Relaxed structures from a DFT study of Zr5Si4 (P41212)

They can include metastable forms and reference structures, such as a clean host or a free molecule. Learned potentials proposed many of the starting structures, and made any amorphous part.

A crystal (Zr5Si4), relaxed in rev-vdW-DF2:
{"group": "P4_12_12", "cell": {"a": 7.132, "c": 13.017}, "sites": [["Si", "8b", 0.0493, 0.6986, 0.4375], ["Si", "8b", 0.1463, 0.2053, 0.3233], ["Zr", "4a", 0.1748, 0.8252, 0.25], ["Zr", "8b", 0.0012, 0.3494, 0.5348], ["Zr", "8b", 0.0014, 0.146, 0.1267]]}
